Relaxed structures: Ca3Ru4Ge4

In Ca3Ru4Ge4, one Ge atom in 12 was replaced by Si, Zn or Ga. All runs used one cell of 33 atoms, in which the atoms and the lattice relaxed.

Ca3Ru4Ge4 (I-43m), relaxed in r2SCAN:
{"group": "I-43m", "cell": {"a": 7.559}, "sites": [["Ca", "6b", 0, 0, 0.5], ["Ge", "8c", 0.1861, 0.1861, 0.1861], ["Ru", "8c", 0.1317, 0.1317, 0.8683]]}

Ca3Ru4Ge4 (I-43m), relaxed in PBEsol:
{"group": "I-43m", "cell": {"a": 7.525}, "sites": [["Ca", "6b", 0, 0, 0.5], ["Ge", "8c", 0.1873, 0.1873, 0.8127], ["Ru", "8c", 0.1306, 0.1306, 0.1306]]}

Ca3Ru4Ge4 (started in I-43m), relaxed in HSE06:
{"group": "I-42m", "cell": {"a": 7.541, "c": 7.54}, "sites": [["Ca", "2b", 0, 0, 0.5], ["Ca", "4c", 0, 0.5, 0], ["Ge", "8i", 0.185, 0.185, 0.185], ["Ru", "8i", 0.1322, 0.1322, 0.8678]]}

Si substituting for Ge in Ca3Ru4Ge4 (I-43m), 1 in 12, relaxed in r2SCAN:
33
Lattice="-7.5457 -0.0277 -0.0289 -0.0277 -7.5457 0.0289 3.8301 3.7434 11.3178" pbc="T T T"
Ca -3.831 -7.557 0.019
Ca -0.016 -3.742 0.019
Ru -6.561 -1.013 0.98
Ru -1.064 -6.509 1.073
Ge -6.198 -6.151 1.415
Ge -1.422 -1.375 1.415
Ge -5.167 -2.406 2.348
Si -2.404 -5.17 2.407
Ru -4.737 -4.82 2.757
Ru -2.753 -2.837 2.757
Ca -3.695 -0.049 3.729
Ca 0.022 -3.851 3.758
Ca 0.061 -0.061 3.781
Ru -2.751 -4.823 4.745
Ru -4.741 -2.833 4.743
Ge -5.151 -5.235 5.167
Ge -2.338 -2.422 5.167
Ge -1.361 1.361 6.123
Ge 1.441 -1.441 6.165
Ru -0.965 -1.036 6.549
Ru 1.036 0.965 6.549
Ca -3.788 -3.786 7.546
Ca -0.006 -3.805 7.55
Ca -3.741 -0.022 7.521
Ru -0.966 0.966 8.528
Ru 1.018 -1.018 8.55
Ge -1.388 -1.431 8.953
Ge 1.431 1.388 8.953
Ge -2.349 2.349 9.887
Ge 2.368 -2.368 9.981
Ru -2.774 -2.801 10.333
Ru 2.801 2.774 10.333
Ca 0.067 -0.067 11.315

Si substituting for Ge in Ca3Ru4Ge4 (I-43m), 1 in 12, relaxed in PBEsol:
33
Lattice="-7.5123 -0.0272 -0.0288 -0.0272 -7.5123 0.0288 3.8129 3.7266 11.268" pbc="T T T"
Ca -0.015 -3.726 0.02
Ca -3.787 -0.012 -0.009
Ru -6.54 -1 0.969
Ru -1.049 -6.49 1.058
Ge -6.162 -6.114 1.419
Ge -1.425 -1.377 1.419
Ge -5.152 -2.388 2.326
Si -2.382 -5.157 2.388
Ru -4.708 -4.791 2.753
Ru -2.748 -2.831 2.753
Ca 0.021 -3.832 3.739
Ca -3.681 -0.048 3.71
Ca 0.056 -0.056 3.765
Ru -2.746 -4.793 4.719
Ru -4.712 -2.828 4.713
Ge -5.138 -5.22 5.152
Ge -2.319 -2.402 5.152
Ge 1.443 -1.443 6.126
Ge -1.365 1.365 6.09
Ru -0.953 -1.023 6.528
Ru 1.023 0.953 6.528
Ca -3.771 -3.768 7.513
Ca -0.005 -3.787 7.517
Ca -3.725 -0.022 7.488
Ru 1.007 -1.007 8.503
Ru -0.953 0.953 8.484
Ge -1.39 -1.434 8.923
Ge 1.434 1.39 8.923
Ge -2.33 2.33 9.835
Ge 2.349 -2.349 9.928
Ru -2.769 -2.796 10.296
Ru 2.796 2.769 10.296
Ca 0.071 -0.071 11.266

Si substituting for Ge in Ca3Ru4Ge4 (I-43m), 1 in 12, relaxed in HSE06:
33
Lattice="-7.5273 -0.0281 -0.0302 -0.0281 -7.5273 0.0302 3.823 3.7323 11.2888" pbc="T T T"
Ca -0.016 -3.733 0.02
Ca -3.794 -0.012 -0.01
Ru -6.543 -1.013 0.982
Ru -1.067 -6.489 1.076
Ge -6.192 -6.143 1.404
Ge -1.412 -1.363 1.404
Ge -5.146 -2.41 2.348
Si -2.404 -5.151 2.41
Ru -4.725 -4.814 2.746
Ru -2.742 -2.831 2.746
Ca 0.021 -3.839 3.745
Ca -3.688 -0.05 3.715
Ca 0.056 -0.056 3.772
Ru -2.739 -4.817 4.734
Ru -4.732 -2.823 4.734
Ge -5.132 -5.215 5.144
Ge -2.341 -2.424 5.144
Ge -1.351 1.351 6.119
Ge 1.43 -1.43 6.154
Ru -0.966 -1.038 6.528
Ru 1.038 0.966 6.528
Ca -3.773 -3.783 7.525
Ca 0.001 -3.796 7.531
Ca -3.731 -0.029 7.501
Ru 1.021 -1.021 8.531
Ru -0.966 0.966 8.512
Ge -1.374 -1.422 8.923
Ge 1.422 1.374 8.923
Ge -2.349 2.349 9.872
Ge 2.371 -2.371 9.964
Ru -2.763 -2.792 10.303
Ru 2.792 2.763 10.303
Ca 0.074 -0.074 11.287

Zn substituting for Ge in Ca3Ru4Ge4 (I-43m), 1 in 12, relaxed in r2SCAN:
33
Lattice="-7.5639 0.0272 0.0282 0.0272 -7.5639 -0.0282 3.726 3.8106 11.3487" pbc="T T T"
Ca -3.771 -3.766 0.033
Ru -0.923 -6.614 0.937
Ru -6.566 -0.971 0.999
Ge -6.09 -6.135 1.41
Ge -1.402 -1.447 1.41
Zn -2.333 -5.203 2.324
Ge -5.216 -2.32 2.397
Ru -4.794 -4.699 2.834
Ru -2.838 -2.742 2.834
Ca -0.031 -3.788 3.748
Ca -0.003 0.003 3.769
Ca -3.776 0.058 3.776
Ru -2.843 -4.693 4.791
Ru -4.811 -2.726 4.804
Ge -5.224 -5.143 5.208
Ge -2.394 -2.313 5.208
Ge -1.451 1.451 6.136
Ge 1.375 -1.375 6.156
Ru -1.024 -0.947 6.581
Ru 0.947 1.024 6.581
Ca -0.012 -3.752 7.547
Ca -3.778 -3.759 7.551
Ca -3.811 0.039 7.575
Ru 0.965 -0.965 8.559
Ru -1.027 1.027 8.558
Ge -1.43 -1.376 8.979
Ge 1.376 1.43 8.979
Ge 2.364 -2.364 9.897
Ge -2.401 2.401 9.954
Ru -2.8 -2.76 10.354
Ru 2.76 2.8 10.354
Ca -3.82 0.026 11.356
Ca -0.026 3.82 11.356

Zn substituting for Ge in Ca3Ru4Ge4 (I-43m), 1 in 12, relaxed in PBEsol:
33
Lattice="-7.5304 0.0304 0.031 0.0304 -7.5304 -0.031 3.7036 3.7964 11.2981" pbc="T T T"
Ca -3.754 -3.746 0.032
Ru -0.908 -6.592 0.925
Ru -6.544 -0.956 0.989
Ge -6.048 -6.096 1.414
Ge -1.404 -1.452 1.414
Zn -2.312 -5.188 2.298
Ge -5.204 -2.296 2.38
Ru -4.758 -4.666 2.83
Ru -2.834 -2.742 2.83
Ca -0.032 -3.771 3.729
Ca -0.004 0.004 3.752
Ca -3.759 0.062 3.76
Ru -2.839 -4.661 4.752
Ru -4.782 -2.718 4.776
Ge -5.21 -5.125 5.195
Ge -2.375 -2.29 5.195
Ge 1.377 -1.377 6.12
Ge -1.457 1.457 6.098
Ru -1.014 -0.931 6.559
Ru 0.931 1.014 6.559
Ca -3.763 -3.737 7.52
Ca -0.015 -3.732 7.512
Ca -3.799 0.045 7.543
Ru 0.949 -0.949 8.515
Ru -1.021 1.021 8.511
Ge -1.436 -1.374 8.948
Ge 1.374 1.436 8.948
Ge 2.343 -2.343 9.841
Ge -2.386 2.386 9.903
Ru -2.797 -2.751 10.318
Ru 2.751 2.797 10.318
Ca -3.809 0.03 11.307
Ca -0.03 3.809 11.307

Zn substituting for Ge in Ca3Ru4Ge4 (I-43m), 1 in 12, relaxed in HSE06:
33
Lattice="-7.5499 0.0332 0.0345 0.0332 -7.5499 -0.0345 3.7066 3.8101 11.3296" pbc="T T T"
Ca -3.772 -3.745 0.034
Ru -0.908 -6.608 0.918
Ru -6.547 -0.97 1.001
Ge -6.071 -6.134 1.392
Ge -1.382 -1.446 1.392
Zn -2.338 -5.178 2.324
Ge -5.201 -2.316 2.409
Ru -4.813 -4.68 2.831
Ru -2.836 -2.704 2.831
Ca -0.034 -3.761 3.749
Ca -0.02 0.02 3.758
Ca -3.789 0.067 3.784
Ru -2.842 -4.675 4.801
Ru -4.814 -2.703 4.809
Ge -5.211 -5.112 5.192
Ge -2.405 -2.306 5.192
Ge -1.445 1.445 6.133
Ge 1.356 -1.356 6.151
Ru -1.03 -0.942 6.569
Ru 0.942 1.03 6.569
Ca -3.765 -3.751 7.534
Ca -0.011 -3.742 7.533
Ca -3.808 0.045 7.568
Ru 0.961 -0.961 8.546
Ru -1.031 1.031 8.546
Ge -1.422 -1.362 8.956
Ge 1.362 1.422 8.956
Ge 2.371 -2.371 9.87
Ge -2.406 2.406 9.949
Ru -2.792 -2.751 10.33
Ru 2.751 2.792 10.33
Ca -3.824 0.029 11.34
Ca -0.029 3.824 11.34

Ga substituting for Ge in Ca3Ru4Ge4 (I-43m), 1 in 12, relaxed in r2SCAN:
33
Lattice="-7.5635 0.0118 0.0127 0.0118 -7.5635 -0.0127 3.7567 3.7949 11.3458" pbc="T T T"
Ca -3.754 -7.553 -0.005
Ca -3.786 -3.766 0.013
Ca 0.001 -3.797 -0.005
Ru -0.96 -6.591 0.962
Ru -6.565 -0.987 0.995
Ge -6.129 -6.149 1.405
Ge -1.402 -1.423 1.405
Ga -2.361 -5.19 2.357
Ge -5.198 -2.354 2.384
Ru -4.798 -4.743 2.808
Ru -2.809 -2.754 2.808
Ca -0.01 -3.773 3.773
Ca -3.791 0.022 3.785
Ca -0.011 0.011 3.772
Ru -2.811 -4.74 4.795
Ru -4.791 -2.76 4.79
Ge -5.202 -5.169 5.196
Ge -2.382 -2.349 5.196
Ge -1.424 1.424 6.148
Ge 1.392 -1.392 6.152
Ru -1.006 -0.975 6.573
Ru 0.975 1.006 6.573
Ca -3.776 -3.776 7.555
Ca -0.001 -3.77 7.557
Ca -3.793 0.013 7.569
Ru 0.983 -0.983 8.555
Ru -1.007 1.007 8.557
Ge -1.414 -1.395 8.973
Ge 1.395 1.414 8.973
Ge 2.372 -2.372 9.916
Ge -2.384 2.384 9.945
Ru -2.79 -2.777 10.347
Ru 2.777 2.79 10.347

Ga substituting for Ge in Ca3Ru4Ge4 (I-43m), 1 in 12, relaxed in PBEsol:
33
Lattice="-7.5295 0.0145 0.0154 0.0145 -7.5295 -0.0154 3.7343 3.7806 11.2953" pbc="T T T"
Ca -3.733 -7.519 -0.007
Ca 0.004 -3.782 -0.007
Ca -3.767 -3.748 0.013
Ru -0.944 -6.571 0.949
Ru -6.543 -0.972 0.984
Ge -6.086 -6.11 1.409
Ge -1.405 -1.429 1.409
Ga -2.337 -5.178 2.334
Ge -5.185 -2.33 2.364
Ru -4.764 -4.709 2.805
Ru -2.806 -2.751 2.805
Ca -0.011 -3.756 3.755
Ca -3.773 0.025 3.77
Ca -0.011 0.011 3.755
Ru -2.809 -4.706 4.762
Ru -4.764 -2.751 4.762
Ge -5.189 -5.152 5.182
Ge -2.363 -2.325 5.182
Ge 1.393 -1.393 6.116
Ge -1.431 1.431 6.11
Ru -0.998 -0.959 6.552
Ru 0.959 0.998 6.552
Ca -3.763 -3.752 7.522
Ca -0.006 -3.75 7.522
Ca -3.78 0.021 7.538
Ru 0.968 -0.968 8.51
Ru -1 1 8.511
Ge -1.421 -1.394 8.942
Ge 1.394 1.421 8.942
Ge 2.35 -2.35 9.861
Ge -2.368 2.368 9.893
Ru -2.788 -2.768 10.31
Ru 2.768 2.788 10.31

Ga substituting for Ge in Ca3Ru4Ge4 (I-43m), 1 in 12, relaxed in HSE06:
33
Lattice="-7.5468 0.0145 0.0148 0.0145 -7.5468 -0.0148 3.7441 3.7883 11.3205" pbc="T T T"
Ca -3.741 -7.533 -0.006
Ca -3.78 -3.752 0.013
Ca 0.001 -3.792 -0.006
Ru -0.956 -6.577 0.956
Ru -6.545 -0.987 0.997
Ge -6.118 -6.145 1.392
Ge -1.388 -1.414 1.392
Ga -2.364 -5.168 2.358
Ge -5.179 -2.353 2.391
Ru -4.797 -4.732 2.8
Ru -2.801 -2.736 2.8
Ca -0.01 -3.759 3.765
Ca -3.788 0.024 3.78
Ca -0.016 0.016 3.763
Ru -2.803 -4.729 4.792
Ru -4.788 -2.744 4.787
Ge -5.183 -5.144 5.176
Ge -2.388 -2.35 5.176
Ge 1.378 -1.378 6.147
Ge -1.415 1.415 6.142
Ru -1.009 -0.974 6.557
Ru 0.974 1.009 6.557
Ca -3.765 -3.767 7.537
Ca -0.002 -3.761 7.538
Ca -3.786 0.017 7.553
Ru 0.983 -0.983 8.54
Ru -1.01 1.01 8.542
Ge -1.404 -1.382 8.944
Ge 1.382 1.404 8.944
Ge 2.376 -2.376 9.896
Ge -2.388 2.388 9.933
Ru -2.78 -2.766 10.319
Ru 2.766 2.78 10.319
